Relaxed structures from a DFT study of the etch step PF3(g) → F (on 1 Zr) + PF2 (on 1 O and 2 Zr) (PF3 breaking its P-F bond) on bare monoclinic ZrO2(-111)

They can include metastable forms, forms that only their symmetry keeps from distorting, and reference structures, such as a clean host or a free molecule. Many lattices were held, and may come from another functional. Learned potentials proposed many of the starting structures, and made any amorphous part.

A slab (3 F, 72 O, 1 P and 36 Zr atoms), relaxed in r2SCAN+rVV10 with the first 36 atoms held:
112
Lattice="11.9703 0 0 -4.9808 11.1149 0 0 0 25" pbc="T T F"
O 8.003 3.232 6
O 2.352 6.937 6
O -3.298 10.642 6
O 10.682 0.442 6.446
O 5.031 4.147 6.446
O -0.619 7.852 6.446
O 4.436 0.532 6.537
O -1.214 4.237 6.537
O 5.106 7.942 6.537
O 8.232 0.659 6.927
Zr 9.528 2.347 6.899
O 2.582 4.364 6.927
Zr 3.877 6.052 6.899
O -3.069 8.069 6.927
Zr -1.773 9.757 6.899
O 1.8 2.027 7.142
O 8.12 5.732 7.142
O 2.47 9.437 7.142
Zr 3.832 2.599 7.155
Zr -1.819 6.304 7.155
Zr 4.501 10.009 7.155
Zr 6.307 0.128 7.431
Zr 0.589 0.353 7.428
Zr 0.657 3.833 7.431
Zr 6.909 4.058 7.428
Zr 6.976 7.538 7.431
Zr 1.258 7.763 7.428
O 5.876 2.143 7.948
O 0.226 5.848 7.948
O 6.546 9.553 7.948
O -0.562 2.257 8.149
O 5.758 5.962 8.149
O 0.108 9.667 8.149
O 8.593 3.098 8.498
O 2.943 6.803 8.498
O -2.708 10.508 8.498
O 3.765 2.957 9.15
O -1.877 6.649 9.136
O 4.445 10.355 9.133
O 6.692 0.205 9.513
O 1.054 3.924 9.525
O 7.351 7.62 9.508
O 0.252 0.314 9.736
O 6.556 4.015 9.737
O 0.92 7.699 9.746
Zr 5.534 2.069 10.05
Zr 6.213 9.48 10.043
Zr -0.107 5.768 10.054
O 4.259 0.462 10.207
O -1.398 4.178 10.204
O 4.918 7.882 10.244
Zr -0.276 2.297 10.291
Zr 6.04 6.001 10.316
Zr 0.396 9.687 10.288
Zr 8.607 3.619 10.511
Zr 2.97 7.289 10.536
Zr -2.678 11.016 10.512
O 9.735 1.73 10.591
O 4.078 5.422 10.608
O -1.563 9.122 10.572
Zr 8.45 0.136 10.738
Zr -2.858 7.532 10.745
Zr 2.812 3.821 10.807
O 1.783 1.903 11.115
O 8.086 5.603 11.076
O 2.475 9.277 11.082
O 7.295 1.998 11.281
O -4.011 9.375 11.282
O 1.634 5.673 11.353
O 5.256 10.393 11.643
O 4.565 2.919 11.677
O -1.101 6.655 11.656
O -0.276 2.783 12.314
O 6.039 6.473 12.349
O 0.42 10.145 12.308
O 8.893 3.645 12.646
O -2.381 10.975 12.601
O 8.111 0.084 12.817
O 3.263 7.297 12.753
O -3.194 7.463 12.856
O 2.532 3.786 12.965
Zr 1.422 1.852 13.391
Zr 7.696 2.069 13.364
Zr 7.7 5.551 13.405
Zr 1.958 5.786 13.442
Zr 2.124 9.249 13.378
Zr -3.595 9.479 13.357
Zr -1.181 6.997 13.639
O 0.863 7.57 13.649
Zr 5.195 10.804 13.61
O 0.26 0.188 13.665
Zr 4.556 3.11 13.712
O 5.778 1.445 13.835
O 6.557 3.824 13.761
O 0.057 5.239 13.786
Zr -1.218 3.556 13.904
O 6.449 9.013 13.874
Zr -0.536 10.86 13.91
Zr 5.171 7.429 13.964
O 3.301 1.561 14.292
O 9.559 1.685 14.272
O -1.747 9.051 14.29
O 4.017 9.311 14.277
O 4.166 5.28 14.366
O -2.361 5.452 14.366
O 0.331 2.703 14.802
O 6.69 6.451 14.832
O 1.032 10.038 14.81
F 3.842 7.187 15.686
F 2.281 5.284 15.799
F 4.003 3.506 15.88
P 3.954 5.285 15.966

A slab (3 F, 72 O, 1 P and 36 Zr atoms), relaxed in r2SCAN+rVV10 with the first 36 atoms held:
112
Lattice="11.9703 0 0 -4.9808 11.1149 0 0 0 25" pbc="T T F"
O 8.003 3.232 6
O 2.352 6.937 6
O -3.298 10.642 6
O 10.682 0.442 6.446
O 5.031 4.147 6.446
O -0.619 7.852 6.446
O 4.436 0.532 6.537
O -1.214 4.237 6.537
O 5.106 7.942 6.537
O 8.232 0.659 6.927
Zr 9.528 2.347 6.899
O 2.582 4.364 6.927
Zr 3.877 6.052 6.899
O -3.069 8.069 6.927
Zr -1.773 9.757 6.899
O 1.8 2.027 7.142
O 8.12 5.732 7.142
O 2.47 9.437 7.142
Zr 3.832 2.599 7.155
Zr -1.819 6.304 7.155
Zr 4.501 10.009 7.155
Zr 6.307 0.128 7.431
Zr 0.589 0.353 7.428
Zr 0.657 3.833 7.431
Zr 6.909 4.058 7.428
Zr 6.976 7.538 7.431
Zr 1.258 7.763 7.428
O 5.876 2.143 7.948
O 0.226 5.848 7.948
O 6.546 9.553 7.948
O -0.562 2.257 8.149
O 5.758 5.962 8.149
O 0.108 9.667 8.149
O 8.593 3.098 8.498
O 2.943 6.803 8.498
O -2.708 10.508 8.498
O 3.765 2.971 9.148
O -1.877 6.657 9.133
O 4.453 10.373 9.134
O 6.695 0.2 9.516
O 1.056 3.923 9.523
O 7.353 7.625 9.507
O 0.254 0.319 9.739
O 6.56 4.018 9.733
O 0.918 7.699 9.749
Zr -0.106 5.762 10.047
Zr 6.212 9.486 10.044
Zr 5.518 2.08 10.073
O 4.249 0.458 10.177
O -1.404 4.178 10.181
O 4.911 7.89 10.206
Zr -0.269 2.308 10.291
Zr 6.039 6.001 10.293
Zr 0.397 9.693 10.286
Zr 8.611 3.616 10.506
Zr 2.973 7.295 10.526
Zr -2.677 11.026 10.51
O 9.748 1.727 10.61
O 4.089 5.439 10.625
O -1.563 9.124 10.593
Zr 8.45 0.136 10.737
Zr -2.857 7.538 10.739
Zr 2.85 3.808 10.832
O 1.779 1.909 11.125
O 8.078 5.603 11.079
O 2.475 9.279 11.081
O 7.308 1.991 11.272
O 1.634 5.668 11.338
O -4.011 9.388 11.283
O 4.548 2.899 11.677
O -1.129 6.623 11.654
O 5.243 10.363 11.664
O -0.25 2.852 12.311
O 6.058 6.566 12.315
O 0.43 10.205 12.293
O 8.916 3.648 12.639
O -2.377 11.004 12.609
O 8.113 0.079 12.829
O 3.275 7.302 12.76
O -3.206 7.481 12.852
O 2.562 3.817 13.007
Zr 7.679 2.079 13.344
Zr -3.594 9.503 13.349
Zr 1.429 1.868 13.392
Zr 7.713 5.545 13.364
Zr 1.905 5.811 13.396
Zr 2.114 9.262 13.355
O 0.82 7.61 13.509
O 0.238 0.208 13.623
O 6.538 3.858 13.579
Zr -1.205 7.022 13.63
Zr 5.175 10.801 13.629
O 5.778 1.453 13.818
Zr 4.563 3.139 13.879
Zr -1.224 3.564 13.904
O 0.039 5.275 13.866
Zr 5.208 7.442 13.914
O 6.457 9.028 13.928
Zr -0.531 10.896 13.906
O 3.275 1.576 14.349
O 9.557 1.688 14.261
O -1.756 9.067 14.279
O 4.001 9.27 14.317
O -2.39 5.463 14.355
O 3.863 5.424 14.607
O 0.328 2.707 14.805
O 6.631 6.392 14.799
O 1.017 10.022 14.799
F 4.869 3.337 15.812
F 2.034 6.193 15.859
P 3.593 5.665 16.146
F 4.197 7.191 16.172

A slab (3 F, 72 O, 1 P and 36 Zr atoms), relaxed in r2SCAN+rVV10 with the first 36 atoms held:
112
Lattice="11.9703 0 0 -4.9808 11.1149 0 0 0 25" pbc="T T F"
O 8.003 3.232 6
O 2.352 6.937 6
O -3.298 10.642 6
O 10.682 0.442 6.446
O 5.031 4.147 6.446
O -0.619 7.852 6.446
O 4.436 0.532 6.537
O -1.214 4.237 6.537
O 5.106 7.942 6.537
O 8.232 0.659 6.927
Zr 9.528 2.347 6.899
O 2.582 4.364 6.927
Zr 3.877 6.052 6.899
O -3.069 8.069 6.927
Zr -1.773 9.757 6.899
O 1.8 2.027 7.142
O 8.12 5.732 7.142
O 2.47 9.437 7.142
Zr 3.832 2.599 7.155
Zr -1.819 6.304 7.155
Zr 4.501 10.009 7.155
Zr 6.307 0.128 7.431
Zr 0.589 0.353 7.428
Zr 0.657 3.833 7.431
Zr 6.909 4.058 7.428
Zr 6.976 7.538 7.431
Zr 1.258 7.763 7.428
O 5.876 2.143 7.948
O 0.226 5.848 7.948
O 6.546 9.553 7.948
O -0.562 2.257 8.149
O 5.758 5.962 8.149
O 0.108 9.667 8.149
O 8.593 3.098 8.498
O 2.943 6.803 8.498
O -2.708 10.508 8.498
O 3.772 2.944 9.141
O -1.878 6.659 9.14
O 4.443 10.361 9.137
O 6.687 0.216 9.513
O 1.043 3.913 9.513
O 7.361 7.625 9.514
O 0.244 0.299 9.739
O 6.562 4.007 9.736
O 0.91 7.713 9.738
Zr -0.109 5.772 10.045
Zr 5.539 2.068 10.05
Zr 6.213 9.479 10.052
O 4.251 0.469 10.231
O -1.397 4.174 10.206
O 4.924 7.88 10.217
Zr -0.277 2.285 10.292
Zr 6.038 5.993 10.291
Zr 0.393 9.702 10.301
Zr 8.617 3.609 10.516
Zr 2.965 7.313 10.516
Zr -2.684 11.002 10.531
O 9.737 1.724 10.599
O 4.08 5.424 10.591
O -1.564 9.128 10.603
Zr 8.448 0.127 10.754
Zr 2.796 3.828 10.758
Zr -2.858 7.536 10.764
O 1.785 1.875 11.086
O 8.097 5.598 11.075
O 2.446 9.303 11.072
O 7.297 1.98 11.297
O 1.644 5.686 11.295
O -4.006 9.389 11.309
O 4.574 2.96 11.667
O -1.088 6.643 11.662
O 5.223 10.364 11.655
O -0.257 2.784 12.314
O 6.044 6.452 12.321
O 0.403 10.185 12.331
O 8.9 3.64 12.655
O 3.25 7.342 12.656
O -2.395 11.02 12.711
O 8.111 0.05 12.86
O 2.459 3.759 12.851
O -3.189 7.459 12.868
Zr 1.43 1.832 13.382
Zr 7.691 2.069 13.377
Zr 7.746 5.543 13.387
Zr 2.034 5.766 13.377
Zr 2.095 9.244 13.384
Zr -3.64 9.465 13.414
O 0.202 0.16 13.646
Zr 4.506 3.319 13.649
Zr -1.128 6.963 13.64
Zr 5.164 10.702 13.641
O 6.551 3.867 13.704
O 0.899 7.559 13.692
O 6.389 8.931 13.784
O 5.76 1.537 13.873
Zr -1.193 3.532 13.915
O 0.11 5.216 13.869
Zr 5.12 7.251 13.909
Zr -0.494 11.001 13.942
O 9.549 1.663 14.276
O 3.315 1.788 14.342
O 3.9 5.364 14.28
O -1.696 8.991 14.293
O -2.341 5.437 14.369
O 3.972 9.155 14.371
O 0.336 2.652 14.812
O 6.665 6.398 14.813
O 1.029 10.082 14.82
F -3.595 9.527 15.844
F -1.509 10.699 16.171
P -2.124 9.234 16.523
F -2.631 9.726 17.944

A slab (3 F, 72 O, 1 P and 36 Zr atoms), relaxed in r2SCAN+rVV10 with the first 36 atoms held:
112
Lattice="11.9703 0 0 -4.9808 11.1149 0 0 0 25" pbc="T T F"
O 8.003 3.232 6
O 2.352 6.937 6
O -3.298 10.642 6
O 10.682 0.442 6.446
O 5.031 4.147 6.446
O -0.619 7.852 6.446
O 4.436 0.532 6.537
O -1.214 4.237 6.537
O 5.106 7.942 6.537
O 8.232 0.659 6.927
Zr 9.528 2.347 6.899
O 2.582 4.364 6.927
Zr 3.877 6.052 6.899
O -3.069 8.069 6.927
Zr -1.773 9.757 6.899
O 1.8 2.027 7.142
O 8.12 5.732 7.142
O 2.47 9.437 7.142
Zr 3.832 2.599 7.155
Zr -1.819 6.304 7.155
Zr 4.501 10.009 7.155
Zr 6.307 0.128 7.431
Zr 0.589 0.353 7.428
Zr 0.657 3.833 7.431
Zr 6.909 4.058 7.428
Zr 6.976 7.538 7.431
Zr 1.258 7.763 7.428
O 5.876 2.143 7.948
O 0.226 5.848 7.948
O 6.546 9.553 7.948
O -0.562 2.257 8.149
O 5.758 5.962 8.149
O 0.108 9.667 8.149
O 8.593 3.098 8.498
O 2.943 6.803 8.498
O -2.708 10.508 8.498
O 3.772 2.949 9.142
O -1.877 6.652 9.141
O 4.445 10.366 9.14
O 6.692 0.216 9.514
O 1.041 3.919 9.513
O 7.361 7.622 9.513
O 0.243 0.301 9.739
O 6.562 4.006 9.737
O 0.911 7.709 9.74
Zr 6.211 9.478 10.05
Zr 5.54 2.071 10.059
Zr -0.11 5.77 10.052
O 4.256 0.47 10.227
O -1.4 4.175 10.218
O 4.921 7.882 10.21
Zr -0.275 2.289 10.289
Zr 6.037 5.993 10.288
Zr 0.396 9.699 10.291
Zr 8.612 3.597 10.521
Zr 2.964 7.312 10.517
Zr -2.683 11.012 10.52
O 9.74 1.721 10.603
O 4.082 5.431 10.594
O -1.567 9.128 10.589
Zr 8.447 0.126 10.764
Zr 2.801 3.827 10.768
Zr -2.851 7.534 10.759
O 1.781 1.889 11.077
O 8.095 5.59 11.079
O 2.452 9.304 11.07
O 7.301 1.978 11.306
O 1.644 5.678 11.304
O -4.004 9.383 11.299
O 4.568 2.971 11.67
O -1.083 6.654 11.675
O 5.235 10.356 11.669
O -0.252 2.788 12.313
O 6.053 6.48 12.316
O 0.397 10.144 12.319
O 8.883 3.634 12.675
O 3.239 7.349 12.657
O -2.401 11.041 12.659
O 8.107 0.044 12.868
O 2.466 3.75 12.876
O -3.191 7.451 12.861
Zr 1.429 1.831 13.383
Zr 7.688 2.054 13.409
Zr 7.748 5.544 13.371
Zr 2.027 5.772 13.385
Zr 2.098 9.244 13.387
Zr -3.617 9.466 13.382
O 0.227 0.154 13.677
Zr 4.493 3.282 13.677
O 6.545 3.864 13.731
Zr -1.146 6.996 13.661
O 0.891 7.567 13.711
Zr 5.182 10.701 13.653
O 5.725 1.512 13.761
Zr -1.187 3.54 13.907
O 0.097 5.232 13.878
Zr 5.117 7.251 13.91
O 6.427 8.933 13.88
Zr -0.524 10.953 13.904
O 9.596 1.636 14.245
O 3.89 5.387 14.283
O -1.755 9.056 14.283
O 3.299 1.731 14.373
O -2.354 5.447 14.374
O 3.978 9.15 14.368
O 0.337 2.663 14.813
O 6.648 6.368 14.812
O 1.013 10.098 14.813
F 7.396 2.383 15.959
F 5.195 3.326 16.111
P 6.689 3.692 16.585
F 6.52 3.09 18.024

A slab (3 F, 72 O, 1 P and 36 Zr atoms), relaxed in r2SCAN+rVV10 with the first 36 atoms held:
112
Lattice="11.9703 0 0 -4.9808 11.1149 0 0 0 25" pbc="T T F"
O 8.003 3.232 6
O 2.352 6.937 6
O -3.298 10.642 6
O 10.682 0.442 6.446
O 5.031 4.147 6.446
O -0.619 7.852 6.446
O 4.436 0.532 6.537
O -1.214 4.237 6.537
O 5.106 7.942 6.537
O 8.232 0.659 6.927
Zr 9.528 2.347 6.899
O 2.582 4.364 6.927
Zr 3.877 6.052 6.899
O -3.069 8.069 6.927
Zr -1.773 9.757 6.899
O 1.8 2.027 7.142
O 8.12 5.732 7.142
O 2.47 9.437 7.142
Zr 3.832 2.599 7.155
Zr -1.819 6.304 7.155
Zr 4.501 10.009 7.155
Zr 6.307 0.128 7.431
Zr 0.589 0.353 7.428
Zr 0.657 3.833 7.431
Zr 6.909 4.058 7.428
Zr 6.976 7.538 7.431
Zr 1.258 7.763 7.428
O 5.876 2.143 7.948
O 0.226 5.848 7.948
O 6.546 9.553 7.948
O -0.562 2.257 8.149
O 5.758 5.962 8.149
O 0.108 9.667 8.149
O 8.593 3.098 8.498
O 2.943 6.803 8.498
O -2.708 10.508 8.498
O 3.773 2.951 9.14
O -1.876 6.659 9.139
O 4.446 10.364 9.14
O 6.692 0.216 9.514
O 1.041 3.919 9.513
O 7.362 7.626 9.513
O 0.242 0.301 9.739
O 6.559 4.006 9.737
O 0.911 7.714 9.74
Zr 5.54 2.069 10.051
Zr -0.111 5.775 10.05
Zr 6.213 9.479 10.051
O 4.251 0.471 10.214
O -1.4 4.176 10.206
O 4.921 7.881 10.207
Zr -0.278 2.29 10.291
Zr 6.039 5.995 10.291
Zr 0.391 9.705 10.304
Zr 8.614 3.607 10.519
Zr 2.966 7.31 10.515
Zr -2.683 11.014 10.522
O 9.738 1.721 10.603
O 4.085 5.427 10.601
O -1.564 9.131 10.603
Zr 8.451 0.127 10.758
Zr 2.795 3.83 10.76
Zr -2.853 7.534 10.76
O 1.778 1.887 11.076
O 8.095 5.594 11.069
O 2.449 9.302 11.072
O 7.296 1.977 11.3
O 1.645 5.685 11.297
O -4.001 9.39 11.303
O 4.566 2.95 11.67
O -1.088 6.649 11.669
O 5.235 10.352 11.671
O -0.259 2.797 12.313
O 6.06 6.494 12.315
O 0.407 10.196 12.332
O 8.898 3.638 12.661
O 3.249 7.35 12.657
O -2.384 11.047 12.677
O 8.115 0.048 12.859
O 2.458 3.762 12.856
O -3.197 7.451 12.856
Zr 1.424 1.843 13.381
Zr 7.684 2.06 13.382
Zr 7.749 5.541 13.382
Zr 2.027 5.771 13.38
Zr 2.113 9.236 13.354
Zr -3.612 9.466 13.383
O 0.224 0.16 13.658
Zr 4.505 3.311 13.653
O 6.541 3.862 13.672
Zr -1.145 7 13.656
O 0.892 7.572 13.67
Zr 5.181 10.708 13.656
O 5.754 1.525 13.889
Zr -1.194 3.55 13.915
O 0.106 5.234 13.887
Zr 5.134 7.255 13.916
O 6.432 8.942 13.892
Zr -0.536 10.992 13.938
O 9.553 1.657 14.274
O 3.305 1.772 14.342
O 3.901 5.369 14.274
O -1.741 9.035 14.261
O -2.345 5.449 14.364
O 3.982 9.155 14.358
O 0.332 2.662 14.81
O 6.657 6.366 14.812
O 1.042 10.055 14.82
F -0.887 10.829 16.294
P -0.018 9.564 16.926
F 1.167 10.427 17.481
F -0.871 9.597 18.268
